Relaxed point defects in TaNb3C4 (Cmmm)

Each is one defect in a periodic cell, named by the atoms that it adds and removes. Nearby atoms may have rearranged, and its site needn't be the most stable one. Unless it was free, the lattice is the bulk crystal's, which may come from another functional.

Mn in place of one Ta atom (C36MnNb27Ta8, net moment 3.9 μB), relaxed in r2SCAN:
72
Lattice="0 8.9537 -3.1667 0 0 -9.5 -9.4959 4.4769 0" pbc="T T T"
Nb -4.745 6.717 -11.082
Nb -1.564 6.739 -11.096
C -7.895 8.956 -11.082
C -4.763 8.957 -11.082
C -1.563 8.959 -11.083
Nb -7.925 11.215 -11.099
C -3.161 2.253 -9.499
Mn -9.492 4.479 -9.499
Nb -6.351 4.479 -9.502
Ta -3.16 4.49 -9.504
C -9.493 6.71 -9.498
C -6.33 6.728 -9.5
C -3.162 6.707 -9.499
Nb -3.194 8.95 -9.477
Ta 0 8.949 -9.516
Nb -9.492 9 -9.5
Ta -6.334 8.965 -9.499
C -9.493 11.218 -9.5
C -6.33 11.185 -9.502
Nb -4.747 2.245 -7.91
Nb -1.566 2.227 -7.932
C -7.925 4.482 -7.915
C -4.726 4.477 -7.915
C -1.595 4.479 -7.917
Nb -7.921 6.702 -7.928
Nb -4.749 6.708 -7.91
Nb -1.585 6.72 -7.916
C -7.899 8.956 -7.918
C -4.777 8.952 -7.916
C -1.566 8.955 -7.915
Nb -7.906 11.197 -7.916
Nb -3.189 8.961 -6.359
C -3.158 2.249 -6.336
Nb -6.3 4.473 -6.306
Ta -3.152 4.48 -6.327
C -9.493 6.7 -6.333
C -6.33 6.726 -6.331
C -3.159 6.708 -6.333
Nb -9.493 8.955 -6.332
Ta -6.336 8.955 -6.337
C -9.492 11.211 -6.331
C -6.33 11.185 -6.329
Nb -4.74 6.725 -4.754
Nb -4.744 2.241 -4.749
Nb -1.583 2.237 -4.748
C -7.923 4.479 -4.749
C -4.712 4.482 -4.748
C -1.59 4.478 -4.746
Nb -7.904 6.716 -4.749
Nb -1.568 6.734 -4.736
C -7.894 8.956 -4.747
C -4.763 8.957 -4.75
C -1.564 8.952 -4.748
Nb -7.924 11.206 -4.732
C -3.159 2.25 -3.162
Nb -6.296 4.484 -3.188
Ta -3.154 4.47 -3.165
C -9.492 6.693 -3.164
C -6.327 6.728 -3.165
C -3.159 6.706 -3.164
Nb -9.494 8.911 -3.164
Ta -6.328 8.945 -3.16
Nb -3.139 8.955 -3.162
C -9.492 11.202 -3.166
C -6.328 11.181 -3.165
Ta -9.488 4.486 -3.148
Nb -4.742 2.237 -1.587
Nb -1.564 2.218 -1.566
C -7.926 4.476 -1.581
C -4.726 4.477 -1.583
C -1.594 4.478 -1.582
Nb -7.925 6.697 -1.568

Mn in place of one Nb atom (C36MnNb26Ta9, net moment 3.7 μB), relaxed in r2SCAN:
72
Lattice="0 8.9537 -3.1667 0 0 -9.5 -9.4959 4.4769 0" pbc="T T T"
Nb -1.575 6.705 -11.08
C -7.895 8.944 -11.082
C -4.768 8.95 -11.082
C -1.564 8.955 -11.083
Nb -7.911 11.15 -11.083
Nb -4.746 11.179 -11.078
C -3.163 2.252 -9.502
Ta -9.485 4.49 -9.489
Nb -6.338 4.483 -9.488
Ta -3.163 4.474 -9.502
C -9.483 6.702 -9.486
C -6.345 6.724 -9.485
C -3.167 6.701 -9.502
Nb -9.488 8.942 -9.487
Ta -6.344 8.937 -9.487
Nb -3.165 8.954 -9.5
C -9.491 11.207 -9.502
C -6.335 11.177 -9.498
Nb -1.564 2.24 -7.913
C -7.929 4.495 -7.917
C -4.73 4.476 -7.917
C -1.6 4.478 -7.917
Mn -7.913 6.715 -7.917
Nb -4.767 6.714 -7.921
Nb -1.584 6.729 -7.922
C -7.898 8.935 -7.916
C -4.767 8.952 -7.917
C -1.563 8.958 -7.918
Nb -7.915 11.234 -7.917
C -3.163 2.253 -6.331
Ta -9.482 4.494 -6.346
Nb -6.339 4.489 -6.346
Ta -3.168 4.48 -6.332
C -9.482 6.706 -6.348
C -6.344 6.728 -6.347
C -3.167 6.701 -6.331
Nb -9.488 8.948 -6.346
Ta -6.342 8.941 -6.344
Nb -3.168 8.946 -6.328
Ta -0.006 8.954 -6.331
C -9.493 11.206 -6.335
C -6.338 11.177 -6.337
Nb -4.755 2.249 -4.753
C -7.932 4.486 -4.752
C -4.73 4.481 -4.752
C -1.6 4.472 -4.752
Nb -7.919 6.707 -4.757
C -7.895 8.949 -4.751
C -4.769 8.948 -4.751
Nb -4.759 11.19 -4.752
Nb -1.607 2.232 -4.734
Nb -4.73 6.709 -4.727
Nb -1.571 6.717 -4.748
C -1.562 8.959 -4.749
Nb -7.913 11.192 -4.75
C -3.175 2.249 -3.166
C -0.007 2.226 -3.166
Nb -6.328 4.475 -3.167
Ta -3.165 4.477 -3.167
Nb -0.003 4.479 -3.167
C -6.324 6.728 -3.167
C -3.155 6.705 -3.167
Ta -6.324 8.954 -3.169
Nb -3.163 8.961 -3.172
C -9.489 11.208 -3.163
C -6.333 11.178 -3.165
Nb -1.6 2.245 -1.606
C -7.931 4.481 -1.582
C -4.731 4.482 -1.581
C -1.6 4.473 -1.581
Nb -7.908 6.724 -1.576
Nb -4.724 6.722 -1.6

Mn in place of one C atom (C35MnNb27Ta9), relaxed in r2SCAN:
72
Lattice="0 8.9537 -3.1667 0 0 -9.5 -9.4959 4.4769 0" pbc="T T T"
Nb -4.727 6.716 -11.084
Nb -1.604 6.716 -11.087
C -1.583 8.932 -11.065
C -7.874 8.975 -11.104
C -4.766 8.954 -11.083
Nb -7.89 11.202 -11.081
Nb -4.768 11.192 -11.079
C -3.202 2.251 -9.498
Mn 0.001 2.284 -9.502
Nb -6.353 4.494 -9.498
Ta -3.137 4.458 -9.503
C -6.294 6.725 -9.501
C -3.164 6.699 -9.497
C -0.004 6.75 -9.496
Ta -6.364 8.935 -9.492
Nb -3.191 8.951 -9.505
Nb -9.487 9.053 -9.492
C -6.33 11.174 -9.503
Nb -1.633 2.233 -7.87
C -7.914 4.454 -7.901
C -4.728 4.478 -7.925
C -1.62 4.504 -7.898
Nb -7.86 6.699 -7.872
Nb -4.733 6.714 -7.914
Nb -1.594 6.733 -7.903
C -7.881 8.98 -7.896
C -4.766 8.956 -7.921
C -1.563 8.954 -7.918
Nb -7.89 11.217 -7.912
Nb -4.776 11.194 -7.915
Ta -9.488 4.504 -6.357
Nb -9.495 8.935 -6.367
C -0.001 2.231 -6.305
C -3.177 2.252 -6.325
Nb -6.316 4.47 -6.315
Ta -3.171 4.486 -6.326
C -6.321 6.73 -6.325
C -3.162 6.702 -6.337
C 0 6.725 -6.335
Nb -3.172 8.939 -6.319
Ta -6.325 8.965 -6.346
C -6.334 11.177 -6.328
C -4.729 4.477 -4.75
C -1.591 4.474 -4.751
Nb -7.919 6.711 -4.752
Nb -4.719 6.713 -4.752
Nb -1.603 6.703 -4.754
C -1.574 8.929 -4.769
Nb -7.905 11.184 -4.763
Nb -4.765 11.189 -4.752
Nb -1.576 2.233 -4.748
C -7.943 4.479 -4.748
C -7.898 8.951 -4.749
C -4.765 8.95 -4.746
C -3.174 2.25 -3.176
Nb -6.324 4.461 -3.181
Ta -3.181 4.48 -3.177
C -9.495 6.696 -3.195
C -6.318 6.727 -3.176
C -3.166 6.703 -3.164
Ta -0.01 8.861 -3.172
Ta -6.309 8.954 -3.161
Nb -3.136 8.969 -3.177
C -9.492 11.183 -3.169
C -6.332 11.18 -3.17
Ta 0.001 0.014 -3.143
Nb -0.009 4.456 -3.134
Nb -1.636 2.235 -1.631
C -7.914 4.45 -1.599
C -4.732 4.475 -1.575
C -1.621 4.499 -1.601
Nb -7.861 6.702 -1.632
